Relaxed structures from a DFT study of Al(CH3)3 adsorbed on Al-terminated RuAl(100) precovered with 1.2 (EtCp) per nm²

They can include metastable forms and reference structures, such as a clean host or a free molecule. Learned potentials proposed many of the starting structures, and made any amorphous part.

A slab (Al72C14H18Ru54), relaxed in rev-vdW-DF2 with the first 72 atoms held:
158
Lattice="12.6974 0 0 0 12.6974 0 0 0 30" pbc="T T F"
Al 0 0 6
Al 4.233 0 6
Al 8.465 0 6
Al 2.116 2.116 6
Al 6.349 2.116 6
Al 10.581 2.116 6
Al 0 4.233 6
Al 4.233 4.233 6
Al 8.465 4.233 6
Al 2.116 6.349 6
Al 6.349 6.349 6
Al 10.581 6.349 6
Al 0 8.465 6
Al 4.233 8.465 6
Al 8.465 8.465 6
Al 2.116 10.581 6
Al 6.349 10.581 6
Al 10.581 10.581 6
Ru 2.116 0 7.496
Ru 6.349 0 7.496
Ru 10.581 0 7.496
Ru 0 2.116 7.496
Ru 4.233 2.116 7.496
Ru 8.465 2.116 7.496
Ru 2.116 4.233 7.496
Ru 6.349 4.233 7.496
Ru 10.581 4.233 7.496
Ru 0 6.349 7.496
Ru 4.233 6.349 7.496
Ru 8.465 6.349 7.496
Ru 2.116 8.465 7.496
Ru 6.349 8.465 7.496
Ru 10.581 8.465 7.496
Ru 0 10.581 7.496
Ru 4.233 10.581 7.496
Ru 8.465 10.581 7.496
Al 0 0 8.993
Al 4.233 0 8.993
Al 8.465 0 8.993
Al 2.116 2.116 8.993
Al 6.349 2.116 8.993
Al 10.581 2.116 8.993
Al 0 4.233 8.993
Al 4.233 4.233 8.993
Al 8.465 4.233 8.993
Al 2.116 6.349 8.993
Al 6.349 6.349 8.993
Al 10.581 6.349 8.993
Al 0 8.465 8.993
Al 4.233 8.465 8.993
Al 8.465 8.465 8.993
Al 2.116 10.581 8.993
Al 6.349 10.581 8.993
Al 10.581 10.581 8.993
Ru 2.116 0 10.489
Ru 6.349 0 10.489
Ru 10.581 0 10.489
Ru 0 2.116 10.489
Ru 4.233 2.116 10.489
Ru 8.465 2.116 10.489
Ru 2.116 4.233 10.489
Ru 6.349 4.233 10.489
Ru 10.581 4.233 10.489
Ru 0 6.349 10.489
Ru 4.233 6.349 10.489
Ru 8.465 6.349 10.489
Ru 2.116 8.465 10.489
Ru 6.349 8.465 10.489
Ru 10.581 8.465 10.489
Ru 0 10.581 10.489
Ru 4.233 10.581 10.489
Ru 8.465 10.581 10.489
Al 8.464 0.023 11.957
Al 2.123 2.117 11.96
Al 6.346 2.114 11.969
Al 10.576 2.115 11.958
Al 4.234 4.206 11.961
Al 8.461 4.238 11.973
Al 12.695 4.236 11.957
Al 2.098 6.349 11.959
Al 6.377 6.343 11.959
Al 10.584 6.343 11.97
Al 8.466 8.444 11.967
Al 4.231 8.49 11.97
Al 12.695 8.467 11.961
Al 2.119 10.583 11.975
Al 6.319 10.586 11.968
Al 10.598 10.582 11.963
Al 0.001 12.692 11.958
Al 4.238 12.694 11.979
Ru 4.235 6.342 13.396
Ru 8.454 10.583 13.404
Ru 2.114 0.001 13.537
Ru 0 2.115 13.509
Ru 8.466 2.099 13.536
Ru 10.587 4.23 13.542
Ru 2.135 4.26 13.514
Ru 6.319 4.257 13.539
Ru 0.035 6.346 13.538
Ru 2.129 8.439 13.503
Ru 6.353 8.466 13.482
Ru 10.56 8.481 13.501
Ru 12.663 10.583 13.547
Ru 6.378 12.668 13.543
Ru 10.563 12.673 13.525
Ru 4.23 2.145 13.55
Ru 8.452 6.379 13.556
Ru 4.261 10.549 13.58
Al 2.115 2.148 14.769
Al 6.347 2.116 14.761
Al 10.581 2.092 14.771
Al 0.03 4.234 14.772
Al 8.444 4.24 14.754
Al 10.591 6.382 14.761
Al 12.693 8.462 14.759
Al 2.114 10.544 14.759
Al 4.252 12.694 14.764
Al 12.675 12.695 14.775
Al 6.301 6.394 14.868
Al 4.246 8.393 14.949
Al 8.478 12.636 14.896
Al 4.209 4.31 14.979
Al 2.185 6.364 15.001
Al 8.445 8.515 14.98
Al 6.408 10.523 14.97
Al 10.495 10.551 14.97
C 3.114 6.37 16.836
C 8.446 9.409 16.828
C 4.002 5.099 16.943
C 4.137 7.555 16.851
C 7.176 10.297 16.947
C 9.635 10.431 16.859
H 5.953 0.237 17.189
H 6.529 3.803 17.164
C 5.444 6.928 17.19
C 9.003 11.734 17.21
C 5.334 5.557 17.34
H 8.189 5.742 17.39
C 7.631 11.618 17.367
H 3.592 4.275 17.55
H 6.329 7.501 17.483
H 3.865 8.368 17.548
H 6.34 9.886 17.536
H 9.578 12.604 17.537
H 10.432 10.151 17.571
H 7.922 1.753 17.707
H 2.419 6.439 17.692
H 8.516 8.706 17.679
C 6.373 4.629 17.887
C 6.711 12.649 17.949
C 7.714 5.256 18.259
C 7.392 1.2 18.5
H 8.409 4.492 18.64
H 6.133 12.15 18.749
H 5.929 4.143 18.776
H 6.654 1.88 18.947
H 7.595 6.023 19.039
H 8.127 0.941 19.276

A slab (Al72C14H18Ru54), relaxed in rev-vdW-DF2 with the first 72 atoms held:
158
Lattice="12.6974 0 0 0 12.6974 0 0 0 30" pbc="T T F"
Al 0 0 6
Al 4.233 0 6
Al 8.465 0 6
Al 2.116 2.116 6
Al 6.349 2.116 6
Al 10.581 2.116 6
Al 0 4.233 6
Al 4.233 4.233 6
Al 8.465 4.233 6
Al 2.116 6.349 6
Al 6.349 6.349 6
Al 10.581 6.349 6
Al 0 8.465 6
Al 4.233 8.465 6
Al 8.465 8.465 6
Al 2.116 10.581 6
Al 6.349 10.581 6
Al 10.581 10.581 6
Ru 2.116 0 7.496
Ru 6.349 0 7.496
Ru 10.581 0 7.496
Ru 0 2.116 7.496
Ru 4.233 2.116 7.496
Ru 8.465 2.116 7.496
Ru 2.116 4.233 7.496
Ru 6.349 4.233 7.496
Ru 10.581 4.233 7.496
Ru 0 6.349 7.496
Ru 4.233 6.349 7.496
Ru 8.465 6.349 7.496
Ru 2.116 8.465 7.496
Ru 6.349 8.465 7.496
Ru 10.581 8.465 7.496
Ru 0 10.581 7.496
Ru 4.233 10.581 7.496
Ru 8.465 10.581 7.496
Al 0 0 8.993
Al 4.233 0 8.993
Al 8.465 0 8.993
Al 2.116 2.116 8.993
Al 6.349 2.116 8.993
Al 10.581 2.116 8.993
Al 0 4.233 8.993
Al 4.233 4.233 8.993
Al 8.465 4.233 8.993
Al 2.116 6.349 8.993
Al 6.349 6.349 8.993
Al 10.581 6.349 8.993
Al 0 8.465 8.993
Al 4.233 8.465 8.993
Al 8.465 8.465 8.993
Al 2.116 10.581 8.993
Al 6.349 10.581 8.993
Al 10.581 10.581 8.993
Ru 2.116 0 10.489
Ru 6.349 0 10.489
Ru 10.581 0 10.489
Ru 0 2.116 10.489
Ru 4.233 2.116 10.489
Ru 8.465 2.116 10.489
Ru 2.116 4.233 10.489
Ru 6.349 4.233 10.489
Ru 10.581 4.233 10.489
Ru 0 6.349 10.489
Ru 4.233 6.349 10.489
Ru 8.465 6.349 10.489
Ru 2.116 8.465 10.489
Ru 6.349 8.465 10.489
Ru 10.581 8.465 10.489
Ru 0 10.581 10.489
Ru 4.233 10.581 10.489
Ru 8.465 10.581 10.489
Al 8.459 0.018 11.953
Al 2.125 2.111 11.951
Al 6.357 2.11 11.969
Al 10.566 2.122 11.959
Al 4.236 4.227 11.951
Al 8.466 4.236 11.97
Al 12.694 4.244 11.951
Al 6.356 6.346 11.956
Al 10.577 6.345 11.966
Al 2.11 6.353 11.952
Al 8.465 8.449 11.957
Al 4.228 8.473 11.957
Al 12.693 8.477 11.972
Al 2.117 10.582 11.974
Al 6.332 10.583 11.958
Al 10.6 10.574 11.955
Al 0.008 12.683 11.963
Al 4.228 12.693 11.967
Ru 2.098 0.003 13.538
Ru 10.595 0.008 13.489
Ru 4.224 2.116 13.54
Ru 12.688 2.111 13.464
Ru 2.119 4.234 13.517
Ru 6.347 4.23 13.53
Ru 10.584 4.218 13.538
Ru -0.001 6.344 13.542
Ru 4.226 6.345 13.51
Ru 2.113 8.466 13.534
Ru 6.352 8.475 13.509
Ru 10.562 8.468 13.534
Ru 8.451 10.568 13.451
Ru 6.349 12.675 13.539
Ru 8.492 2.11 13.579
Ru 8.46 6.378 13.565
Ru 4.263 10.578 13.565
Ru 12.688 10.616 13.592
Al 8.491 12.644 14.748
Al 4.222 0 14.78
Al 2.071 2.119 14.773
Al 6.355 2.098 14.766
Al 0.008 4.188 14.769
Al 4.229 4.233 14.777
Al 8.469 4.247 14.775
Al 2.116 6.345 14.777
Al 10.578 6.347 14.777
Al 6.335 6.364 14.763
Al 4.247 8.454 14.77
Al 12.679 8.477 14.775
Al 2.13 10.591 14.786
Al 10.524 10.604 14.765
Al 12.671 0.079 14.922
Al 10.643 2.09 14.887
Al 8.442 8.534 14.892
Al 6.423 10.565 14.916
C 12.297 0.572 17.13
C 11.166 1.485 17.237
H 10.869 4.705 17.151
C 7.876 9.039 17.159
C 6.925 10.139 17.201
H 10.129 1.162 17.344
H 7.6 7.988 17.259
H 12.211 12.196 17.328
H 5.854 10.009 17.384
H 6.02 0.008 17.532
H 7.606 0.775 17.459
H 1.772 0.942 17.528
C 0.759 1.34 17.452
H 8.853 3.222 17.461
H 10.074 9.009 17.537
C 9.149 9.579 17.458
C 11.654 2.757 17.614
C 9.017 10.973 17.645
C 7.647 11.315 17.553
C 0.377 2.67 17.682
H 1.046 3.492 17.938
H 9.825 11.659 17.9
C 7.047 12.639 17.929
C 10.842 3.967 17.98
C 9.382 3.671 18.321
H 8.848 4.593 18.593
H 11.334 4.466 18.832
H 9.301 2.965 19.162
C 7.035 0.156 19.45
H 6.583 1.127 19.704
H 8.056 0.135 19.857
H 6.458 12.062 19.951

A slab (Al72C14H18Ru54), relaxed in rev-vdW-DF2 with the first 72 atoms held:
158
Lattice="12.6974 0 0 0 12.6974 0 0 0 30" pbc="T T F"
Al 0 0 6
Al 4.233 0 6
Al 8.465 0 6
Al 2.116 2.116 6
Al 6.349 2.116 6
Al 10.581 2.116 6
Al 0 4.233 6
Al 4.233 4.233 6
Al 8.465 4.233 6
Al 2.116 6.349 6
Al 6.349 6.349 6
Al 10.581 6.349 6
Al 0 8.465 6
Al 4.233 8.465 6
Al 8.465 8.465 6
Al 2.116 10.581 6
Al 6.349 10.581 6
Al 10.581 10.581 6
Ru 2.116 0 7.496
Ru 6.349 0 7.496
Ru 10.581 0 7.496
Ru 0 2.116 7.496
Ru 4.233 2.116 7.496
Ru 8.465 2.116 7.496
Ru 2.116 4.233 7.496
Ru 6.349 4.233 7.496
Ru 10.581 4.233 7.496
Ru 0 6.349 7.496
Ru 4.233 6.349 7.496
Ru 8.465 6.349 7.496
Ru 2.116 8.465 7.496
Ru 6.349 8.465 7.496
Ru 10.581 8.465 7.496
Ru 0 10.581 7.496
Ru 4.233 10.581 7.496
Ru 8.465 10.581 7.496
Al 0 0 8.993
Al 4.233 0 8.993
Al 8.465 0 8.993
Al 2.116 2.116 8.993
Al 6.349 2.116 8.993
Al 10.581 2.116 8.993
Al 0 4.233 8.993
Al 4.233 4.233 8.993
Al 8.465 4.233 8.993
Al 2.116 6.349 8.993
Al 6.349 6.349 8.993
Al 10.581 6.349 8.993
Al 0 8.465 8.993
Al 4.233 8.465 8.993
Al 8.465 8.465 8.993
Al 2.116 10.581 8.993
Al 6.349 10.581 8.993
Al 10.581 10.581 8.993
Ru 2.116 0 10.489
Ru 6.349 0 10.489
Ru 10.581 0 10.489
Ru 0 2.116 10.489
Ru 4.233 2.116 10.489
Ru 8.465 2.116 10.489
Ru 2.116 4.233 10.489
Ru 6.349 4.233 10.489
Ru 10.581 4.233 10.489
Ru 0 6.349 10.489
Ru 4.233 6.349 10.489
Ru 8.465 6.349 10.489
Ru 2.116 8.465 10.489
Ru 6.349 8.465 10.489
Ru 10.581 8.465 10.489
Ru 0 10.581 10.489
Ru 4.233 10.581 10.489
Ru 8.465 10.581 10.489
Al 4.205 0.001 11.975
Al 12.693 0 11.966
Al 2.124 2.112 11.965
Al 6.346 2.141 11.972
Al 10.584 2.113 11.957
Al 0 4.236 11.957
Al 4.24 4.21 11.965
Al 8.455 4.236 11.966
Al 2.098 6.347 11.96
Al 6.376 6.349 11.975
Al 10.585 6.349 11.966
Al 4.236 8.49 11.972
Al 8.457 8.46 11.965
Al 12.694 8.462 11.956
Al 2.126 10.585 11.966
Al 6.341 10.559 11.965
Al 10.581 10.584 11.958
Al 8.483 12.696 11.96
Ru 4.236 6.342 13.405
Ru 6.345 12.691 13.405
Ru 4.261 2.138 13.539
Ru 8.451 2.087 13.496
Ru 12.695 2.116 13.525
Ru 10.585 4.232 13.523
Ru 2.139 4.256 13.499
Ru 2.13 8.436 13.495
Ru 6.32 8.486 13.54
Ru 10.583 8.465 13.525
Ru 8.442 10.605 13.499
Ru 12.693 10.581 13.523
Ru 2.126 0.001 13.551
Ru 10.549 -0.001 13.556
Ru 6.32 4.226 13.559
Ru 0.032 6.348 13.556
Ru 8.455 6.35 13.552
Ru 4.26 10.574 13.558
Al 12.688 0 14.773
Al 2.146 2.149 14.758
Al 10.549 2.119 14.773
Al 0.034 4.229 14.769
Al 8.445 4.197 14.752
Al 10.59 6.348 14.774
Al 0.032 8.467 14.773
Al 8.435 8.498 14.758
Al 2.136 10.546 14.752
Al 10.547 10.578 14.77
Al 4.288 0.022 14.862
Al 6.293 6.371 14.864
Al 6.371 2.051 14.963
Al 4.222 4.288 14.988
Al 2.185 6.341 14.992
Al 4.21 8.4 14.963
Al 6.358 10.636 14.988
Al 8.394 12.689 14.993
C 3.09 6.319 16.833
C 7.487 12.665 16.834
C 6.536 1.203 16.877
C 4.037 5.088 16.942
C 4.044 7.551 16.876
C 6.537 11.437 16.941
H 6.735 4.027 17.102
H 3.836 10.381 17.096
C 5.212 0.654 17.243
C 5.366 6.998 17.244
C 5.225 11.974 17.346
C 5.348 5.622 17.351
H 4.363 1.28 17.531
H 6.216 7.623 17.534
H 2.407 12.433 17.547
H 6.876 1.993 17.563
H 3.668 4.266 17.579
H 8.167 6.075 17.568
H 3.705 8.342 17.563
H 6.901 10.615 17.581
H 2.377 6.344 17.677
H 8.199 12.689 17.678
C 6.451 4.76 17.882
C 4.117 11.116 17.876
C 7.695 5.494 18.378
C 2.872 11.854 18.361
H 6.026 4.144 18.698
H 4.538 10.503 18.696
H 2.121 11.142 18.734
H 8.443 4.78 18.753
H 7.452 6.19 19.195
H 3.111 12.552 19.178

A slab (Al72C14H18Ru54), relaxed in rev-vdW-DF2 with the first 72 atoms held:
158
Lattice="12.6974 0 0 0 12.6974 0 0 0 30" pbc="T T F"
Al 0 0 6
Al 4.233 0 6
Al 8.465 0 6
Al 2.116 2.116 6
Al 6.349 2.116 6
Al 10.581 2.116 6
Al 0 4.233 6
Al 4.233 4.233 6
Al 8.465 4.233 6
Al 2.116 6.349 6
Al 6.349 6.349 6
Al 10.581 6.349 6
Al 0 8.465 6
Al 4.233 8.465 6
Al 8.465 8.465 6
Al 2.116 10.581 6
Al 6.349 10.581 6
Al 10.581 10.581 6
Ru 2.116 0 7.496
Ru 6.349 0 7.496
Ru 10.581 0 7.496
Ru 0 2.116 7.496
Ru 4.233 2.116 7.496
Ru 8.465 2.116 7.496
Ru 2.116 4.233 7.496
Ru 6.349 4.233 7.496
Ru 10.581 4.233 7.496
Ru 0 6.349 7.496
Ru 4.233 6.349 7.496
Ru 8.465 6.349 7.496
Ru 2.116 8.465 7.496
Ru 6.349 8.465 7.496
Ru 10.581 8.465 7.496
Ru 0 10.581 7.496
Ru 4.233 10.581 7.496
Ru 8.465 10.581 7.496
Al 0 0 8.993
Al 4.233 0 8.993
Al 8.465 0 8.993
Al 2.116 2.116 8.993
Al 6.349 2.116 8.993
Al 10.581 2.116 8.993
Al 0 4.233 8.993
Al 4.233 4.233 8.993
Al 8.465 4.233 8.993
Al 2.116 6.349 8.993
Al 6.349 6.349 8.993
Al 10.581 6.349 8.993
Al 0 8.465 8.993
Al 4.233 8.465 8.993
Al 8.465 8.465 8.993
Al 2.116 10.581 8.993
Al 6.349 10.581 8.993
Al 10.581 10.581 8.993
Ru 2.116 0 10.489
Ru 6.349 0 10.489
Ru 10.581 0 10.489
Ru 0 2.116 10.489
Ru 4.233 2.116 10.489
Ru 8.465 2.116 10.489
Ru 2.116 4.233 10.489
Ru 6.349 4.233 10.489
Ru 10.581 4.233 10.489
Ru 0 6.349 10.489
Ru 4.233 6.349 10.489
Ru 8.465 6.349 10.489
Ru 2.116 8.465 10.489
Ru 6.349 8.465 10.489
Ru 10.581 8.465 10.489
Ru 0 10.581 10.489
Ru 4.233 10.581 10.489
Ru 8.465 10.581 10.489
Al 8.459 0.017 11.954
Al 2.126 2.111 11.951
Al 6.356 2.109 11.97
Al 10.567 2.122 11.959
Al 4.236 4.226 11.951
Al 8.466 4.237 11.969
Al 12.694 4.244 11.95
Al 6.356 6.345 11.956
Al 10.577 6.346 11.966
Al 2.11 6.353 11.952
Al 4.228 8.472 11.957
Al 8.466 8.451 11.96
Al 12.691 8.477 11.973
Al 2.116 10.582 11.973
Al 6.334 10.583 11.958
Al 10.599 10.573 11.956
Al 0.008 12.683 11.963
Al 4.229 12.694 11.966
Ru 2.098 0.002 13.539
Ru 10.597 0.008 13.49
Ru 4.224 2.116 13.542
Ru 12.69 2.11 13.464
Ru 2.12 4.233 13.517
Ru 6.347 4.23 13.529
Ru 10.584 4.218 13.537
Ru -0.001 6.344 13.54
Ru 4.226 6.345 13.511
Ru 2.112 8.465 13.534
Ru 6.354 8.47 13.507
Ru 10.558 8.467 13.537
Ru 8.454 10.567 13.457
Ru 6.348 12.676 13.544
Ru 8.493 2.112 13.577
Ru 8.46 6.379 13.563
Ru 4.258 10.577 13.56
Ru 12.688 10.615 13.59
Al 8.495 12.65 14.745
Al 4.22 -0.001 14.776
Al 2.07 2.119 14.777
Al 6.356 2.102 14.768
Al 0.009 4.188 14.765
Al 4.229 4.233 14.778
Al 8.469 4.25 14.775
Al 2.115 6.344 14.777
Al 10.578 6.347 14.777
Al 6.336 6.363 14.764
Al 4.248 8.455 14.767
Al 12.677 8.476 14.773
Al 2.128 10.59 14.786
Al 10.527 10.602 14.77
Al 12.672 0.077 14.926
Al 10.645 2.091 14.884
Al 8.439 8.532 14.919
Al 6.416 10.559 14.891
C 12.31 0.556 17.127
C 8.017 8.958 17.119
H 6.975 0.495 17.158
C 11.188 1.478 17.24
H 10.922 4.703 17.154
C 6.971 9.969 17.232
H 10.148 1.164 17.341
H 7.826 7.894 17.286
H 5.912 9.73 17.347
H 12.214 12.182 17.332
C 0.78 1.315 17.449
H 1.79 0.908 17.524
H 8.892 3.235 17.463
H 10.21 9.116 17.539
C 9.238 9.605 17.47
H 4.834 11.908 17.495
C 11.686 2.746 17.616
C 7.574 11.182 17.639
C 0.409 2.646 17.682
C 8.977 10.96 17.723
H 1.085 3.463 17.936
C 10.886 3.964 17.981
H 9.717 11.707 18.012
C 6.885 12.469 17.995
C 9.423 3.684 18.32
C 5.405 12.322 18.345
H 4.963 0.598 18.601
H 8.898 4.612 18.587
H 7.428 0.233 18.838
H 11.383 4.457 18.835
H 9.335 2.982 19.164
H 5.261 11.642 19.199

A slab (Al73C17H27Ru54), relaxed in rev-vdW-DF2 with the first 72 atoms held:
171
Lattice="12.6974 0 0 0 12.6974 0 0 0 30" pbc="T T F"
Al 0 0 6
Al 4.233 0 6
Al 8.465 0 6
Al 2.116 2.116 6
Al 6.349 2.116 6
Al 10.581 2.116 6
Al 0 4.233 6
Al 4.233 4.233 6
Al 8.465 4.233 6
Al 2.116 6.349 6
Al 6.349 6.349 6
Al 10.581 6.349 6
Al 0 8.465 6
Al 4.233 8.465 6
Al 8.465 8.465 6
Al 2.116 10.581 6
Al 6.349 10.581 6
Al 10.581 10.581 6
Ru 2.116 0 7.496
Ru 6.349 0 7.496
Ru 10.581 0 7.496
Ru 0 2.116 7.496
Ru 4.233 2.116 7.496
Ru 8.465 2.116 7.496
Ru 2.116 4.233 7.496
Ru 6.349 4.233 7.496
Ru 10.581 4.233 7.496
Ru 0 6.349 7.496
Ru 4.233 6.349 7.496
Ru 8.465 6.349 7.496
Ru 2.116 8.465 7.496
Ru 6.349 8.465 7.496
Ru 10.581 8.465 7.496
Ru 0 10.581 7.496
Ru 4.233 10.581 7.496
Ru 8.465 10.581 7.496
Al 0 0 8.993
Al 4.233 0 8.993
Al 8.465 0 8.993
Al 2.116 2.116 8.993
Al 6.349 2.116 8.993
Al 10.581 2.116 8.993
Al 0 4.233 8.993
Al 4.233 4.233 8.993
Al 8.465 4.233 8.993
Al 2.116 6.349 8.993
Al 6.349 6.349 8.993
Al 10.581 6.349 8.993
Al 0 8.465 8.993
Al 4.233 8.465 8.993
Al 8.465 8.465 8.993
Al 2.116 10.581 8.993
Al 6.349 10.581 8.993
Al 10.581 10.581 8.993
Ru 2.116 0 10.489
Ru 6.349 0 10.489
Ru 10.581 0 10.489
Ru 0 2.116 10.489
Ru 4.233 2.116 10.489
Ru 8.465 2.116 10.489
Ru 2.116 4.233 10.489
Ru 6.349 4.233 10.489
Ru 10.581 4.233 10.489
Ru 0 6.349 10.489
Ru 4.233 6.349 10.489
Ru 8.465 6.349 10.489
Ru 2.116 8.465 10.489
Ru 6.349 8.465 10.489
Ru 10.581 8.465 10.489
Ru 0 10.581 10.489
Ru 4.233 10.581 10.489
Ru 8.465 10.581 10.489
Al 4.259 4.225 11.942
Al 2.114 6.371 11.948
Al 0.028 -0.001 11.965
Al 8.427 0 11.966
Al 2.122 2.092 11.963
Al 6.358 2.103 11.968
Al 10.577 2.15 11.959
Al 8.475 4.225 11.97
Al 12.673 4.235 11.964
Al 10.579 6.35 11.968
Al 6.346 6.351 11.953
Al 4.231 8.485 11.972
Al 8.467 8.467 11.955
Al 12.693 8.461 11.953
Al 2.145 10.591 11.991
Al 6.325 10.591 11.997
Al 10.571 10.565 11.952
Al 4.231 12.666 12.017
Ru 10.579 0.014 13.389
Ru 2.12 4.244 13.39
Ru 0.006 2.12 13.463
Ru 4.214 2.135 13.497
Ru 8.504 2.089 13.533
Ru 6.338 4.237 13.527
Ru 0.016 6.328 13.497
Ru 4.204 6.293 13.518
Ru 8.468 6.346 13.519
Ru 2.107 8.432 13.507
Ru 6.35 8.476 13.508
Ru 10.582 8.503 13.536
Ru 8.489 10.601 13.522
Ru 12.651 10.6 13.483
Ru 2.093 0.04 13.565
Ru 10.615 4.216 13.566
Ru 6.357 12.677 13.573
Ru 4.241 10.593 13.823
Al 6.357 2.113 14.735
Al 4.214 8.352 14.747
Al 1.99 10.575 14.75
Al 8.477 4.21 14.756
Al 6.337 6.361 14.752
Al 10.612 6.359 14.758
Al 0.003 8.462 14.752
Al 8.473 8.473 14.755
Al 4.208 0.147 14.918
Al 10.658 2.067 14.925
Al 2.069 2.204 14.941
Al 4.176 4.191 14.88
Al 6.473 10.564 14.919
Al 8.527 12.693 14.918
Al 12.652 0.025 14.959
Al 0.059 4.209 14.973
Al 2.078 6.28 14.959
Al 10.59 10.68 14.984
Al 4.345 10.771 16.483
C 11.759 0.03 16.814
C 0.973 4.239 16.82
C 10.654 11.611 16.842
H 4.275 1.114 16.915
C 1.995 3.056 16.854
C 1.854 5.513 16.936
H 7.305 10.248 16.92
C 10.978 1.344 16.974
C 9.364 12.367 17.096
C 4.041 0.063 17.162
H 8.592 2.879 17.188
C 3.297 3.693 17.197
H 4.422 6.79 17.151
C 6.246 10.292 17.239
C 9.635 1.024 17.347
C 3.18 5.066 17.348
H 6.795 1.078 17.355
H 11.466 2.208 17.445
H 2.99 0.062 17.492
H 4.175 3.134 17.533
H 6.025 4.83 17.476
H 1.433 6.347 17.521
H 8.485 11.881 17.523
H 1.718 2.253 17.56
H 6.042 9.279 17.628
H 2.033 10.173 17.588
H 10.839 10.863 17.634
H 12.484 12.596 17.638
H 0.265 4.175 17.668
H 3.09 8.759 17.66
C 3.084 9.859 17.733
C 8.676 2.034 17.904
C 4.222 5.993 17.898
H 4.68 12.572 18.043
H 6.263 10.997 18.089
C 7.284 1.515 18.244
C 5.541 5.349 18.322
H 6.642 2.325 18.62
H 6.244 6.108 18.695
H 9.148 2.473 18.802
H 3.769 6.522 18.758
H 3.35 10.127 18.771
H 7.324 0.729 19.014
H 5.384 4.611 19.123

A slab (Al73C17H27Ru54), relaxed in rev-vdW-DF2 with the first 72 atoms held:
171
Lattice="12.6974 0 0 0 12.6974 0 0 0 30" pbc="T T F"
Al 0 0 6
Al 4.233 0 6
Al 8.465 0 6
Al 2.116 2.116 6
Al 6.349 2.116 6
Al 10.581 2.116 6
Al 0 4.233 6
Al 4.233 4.233 6
Al 8.465 4.233 6
Al 2.116 6.349 6
Al 6.349 6.349 6
Al 10.581 6.349 6
Al 0 8.465 6
Al 4.233 8.465 6
Al 8.465 8.465 6
Al 2.116 10.581 6
Al 6.349 10.581 6
Al 10.581 10.581 6
Ru 2.116 0 7.496
Ru 6.349 0 7.496
Ru 10.581 0 7.496
Ru 0 2.116 7.496
Ru 4.233 2.116 7.496
Ru 8.465 2.116 7.496
Ru 2.116 4.233 7.496
Ru 6.349 4.233 7.496
Ru 10.581 4.233 7.496
Ru 0 6.349 7.496
Ru 4.233 6.349 7.496
Ru 8.465 6.349 7.496
Ru 2.116 8.465 7.496
Ru 6.349 8.465 7.496
Ru 10.581 8.465 7.496
Ru 0 10.581 7.496
Ru 4.233 10.581 7.496
Ru 8.465 10.581 7.496
Al 0 0 8.993
Al 4.233 0 8.993
Al 8.465 0 8.993
Al 2.116 2.116 8.993
Al 6.349 2.116 8.993
Al 10.581 2.116 8.993
Al 0 4.233 8.993
Al 4.233 4.233 8.993
Al 8.465 4.233 8.993
Al 2.116 6.349 8.993
Al 6.349 6.349 8.993
Al 10.581 6.349 8.993
Al 0 8.465 8.993
Al 4.233 8.465 8.993
Al 8.465 8.465 8.993
Al 2.116 10.581 8.993
Al 6.349 10.581 8.993
Al 10.581 10.581 8.993
Ru 2.116 0 10.489
Ru 6.349 0 10.489
Ru 10.581 0 10.489
Ru 0 2.116 10.489
Ru 4.233 2.116 10.489
Ru 8.465 2.116 10.489
Ru 2.116 4.233 10.489
Ru 6.349 4.233 10.489
Ru 10.581 4.233 10.489
Ru 0 6.349 10.489
Ru 4.233 6.349 10.489
Ru 8.465 6.349 10.489
Ru 2.116 8.465 10.489
Ru 6.349 8.465 10.489
Ru 10.581 8.465 10.489
Ru 0 10.581 10.489
Ru 4.233 10.581 10.489
Ru 8.465 10.581 10.489
Al 4.21 4.23 11.941
Al 2.121 6.348 11.948
Al 12.695 8.465 11.947
Al 10.577 10.575 11.939
Al 0.024 0 11.955
Al 8.443 0.002 11.959
Al 2.113 2.109 11.958
Al 6.354 2.083 11.973
Al 10.582 2.139 11.959
Al 8.493 4.231 11.962
Al 12.686 4.229 11.967
Al 10.586 6.339 11.963
Al 6.351 6.381 11.96
Al 4.244 8.486 11.977
Al 8.461 8.461 11.956
Al 2.144 10.594 11.976
Al 6.314 10.591 12.015
Al 4.234 12.667 12.014
Ru 10.603 0.021 13.445
Ru 6.349 4.242 13.391
Ru 4.256 2.14 13.493
Ru 8.468 2.145 13.491
Ru 12.672 2.096 13.514
Ru 2.13 4.242 13.516
Ru 4.263 6.298 13.524
Ru 8.456 6.317 13.492
Ru -0.001 6.353 13.523
Ru 2.116 8.465 13.487
Ru 6.355 8.451 13.546
Ru 10.591 8.474 13.524
Ru 8.47 10.583 13.509
Ru 12.675 10.593 13.512
Ru 2.097 0.001 13.555
Ru 6.343 0.021 13.588
Ru 10.554 4.207 13.582
Ru 4.244 10.6 13.848
Al 8.503 0.04 14.74
Al 2.116 2.132 14.725
Al 0 4.216 14.746
Al 8.474 8.428 14.743
Al 10.555 6.34 14.763
Al 2.13 6.353 14.751
Al 4.234 8.354 14.759
Al 0.011 8.473 14.77
Al 2.015 10.57 14.781
Al 10.563 10.636 14.76
Al 12.647 0.004 14.904
Al 4.219 0.163 14.922
Al 10.549 2.066 14.902
Al 4.29 4.195 14.882
Al 6.478 10.573 14.922
Al 6.389 2.195 14.951
Al 8.408 4.217 14.988
Al 6.391 6.288 14.953
Al 4.397 10.806 16.504
C 6.435 3.063 16.847
C 7.493 4.228 16.825
H 4.39 1.155 16.913
C 6.639 5.522 16.937
H 7.403 10.448 16.914
H 4.134 6.868 17.131
C 4.107 0.119 17.171
H 1.224 2.061 17.235
C 5.139 3.745 17.174
C 6.342 10.392 17.227
C 9.833 0.318 17.346
C 10.508 1.587 17.274
H 12.682 3.329 17.325
C 12.095 12.617 17.302
H 8.751 0.186 17.43
C 11.907 1.328 17.36
C 5.307 5.111 17.352
C 10.794 12.005 17.361
H 3.063 0.154 17.522
H 10.045 2.554 17.491
H 4.25 3.213 17.526
H 2.455 4.981 17.471
H 7.08 6.355 17.507
H 10.603 10.933 17.465
H 0.336 12.112 17.545
H 6.679 2.284 17.595
H 6.218 9.37 17.623
C 0.26 2.329 17.714
H 8.176 4.147 17.693
H 2.141 10.182 17.698
H 3.238 8.803 17.785
C 3.204 9.903 17.825
C 4.298 6.076 17.892
H 4.753 12.611 18.043
H 6.298 11.103 18.071
C 2.956 5.486 18.314
H 2.281 6.273 18.683
H 4.767 6.6 18.746
H 3.49 10.209 18.847
H 3.085 4.745 19.118
C 0.466 2.418 19.234
H 1.236 3.164 19.479
H 0.782 1.446 19.641
H 12.229 2.706 19.737
